Relaxed point defects in BiAg2O4 (P2/m)

Each is one defect in a periodic cell, named by the atoms that it adds and removes. Nearby atoms may have rearranged, and its site needn't be the most stable one. Unless it was free, the lattice is the bulk crystal's, which may come from another functional.

One O vacancy (Ag24Bi12O47), relaxed in r2SCAN:
83
Lattice="-6.5796 9.8982 0.7895 -4.7791 0 11.3072 9.5582 19.7963 -22.6145" pbc="T T T"
Ag 1.898 27.939 -19.007
O 6.975 18.002 -18.323
O 2.777 23.14 -16.865
O 2.76 26.341 -16.922
Ag 4.094 21.467 -16.56
O 5.398 19.798 -16.325
Bi 0.764 26.343 -16.169
O 1.203 24.718 -14.818
O 1.078 27.872 -14.766
Ag -0.391 24.738 -13.321
Ag -0.474 27.929 -13.333
O 4.54 14.862 -12.673
O 4.538 18.141 -12.658
O 0.306 19.796 -11.306
O 0.317 23.099 -11.263
O 0.335 26.405 -11.164
Ag 1.601 18.15 -10.986
Ag 1.601 21.443 -10.987
Ag 1.623 14.852 -10.901
O 2.894 19.796 -10.672
O 2.926 13.195 -10.616
O 2.911 16.517 -10.626
Bi -1.668 19.797 -10.562
Bi -1.67 23.093 -10.554
Bi -1.671 26.39 -10.513
O -1.246 18.152 -9.215
O -1.245 21.442 -9.215
O -1.284 24.731 -9.183
Ag -2.767 18.134 -7.687
Ag -2.766 21.46 -7.687
Ag -2.869 24.68 -7.711
O 2.216 8.223 -7.029
O 2.216 11.576 -7.03
O 2.151 14.8 -7.001
O -2.02 13.255 -5.614
O -2.002 16.457 -5.557
Ag -0.832 11.462 -5.52
O -1.993 19.798 -5.501
Ag -0.685 18.129 -5.254
Ag -0.729 14.817 -5.24
O 0.534 9.9 -5.081
O 0.581 13.255 -4.906
O 0.543 16.401 -4.913
Bi -4.031 19.798 -4.903
Bi -4.019 16.501 -4.846
Bi -4.019 23.096 -4.848
O -3.576 14.879 -3.509
O -3.701 18.165 -3.522
O -3.7 21.432 -3.522
Ag 1.135 8.242 -2.981
Ag 1.141 11.557 -2.977
Ag -5.169 14.858 -2.012
O -0.239 4.935 -1.365
O -0.307 8.246 -1.372
O -0.306 11.551 -1.373
O -4.462 16.495 0.046
O -4.452 9.899 0.14
O -4.445 13.189 0.142
Ag -3.157 4.945 0.406
Ag -3.147 8.255 0.415
Ag -3.147 11.543 0.414
O -1.869 3.281 0.681
O -1.854 6.602 0.693
O -1.845 9.899 0.704
Bi -6.455 9.899 0.79
Bi -6.45 13.204 0.794
Bi -6.45 16.501 0.754
O -6.064 14.863 2.125
O -6.091 8.252 2.161
O -6.092 11.545 2.161
Ag -7.66 11.656 3.608
Ag -7.649 14.915 3.596
O -2.583 1.798 4.293
O -2.628 5 4.308
Ag -5.612 8.34 5.786
Ag -5.508 4.983 6.068
O -4.236 3.4 6.397
O -4.198 6.545 6.402
Bi -8.794 13.254 6.447
Bi -8.696 9.9 6.476
O -8.48 11.724 7.849
Ag -10.032 11.665 9.281
O -5.02 1.657 9.957
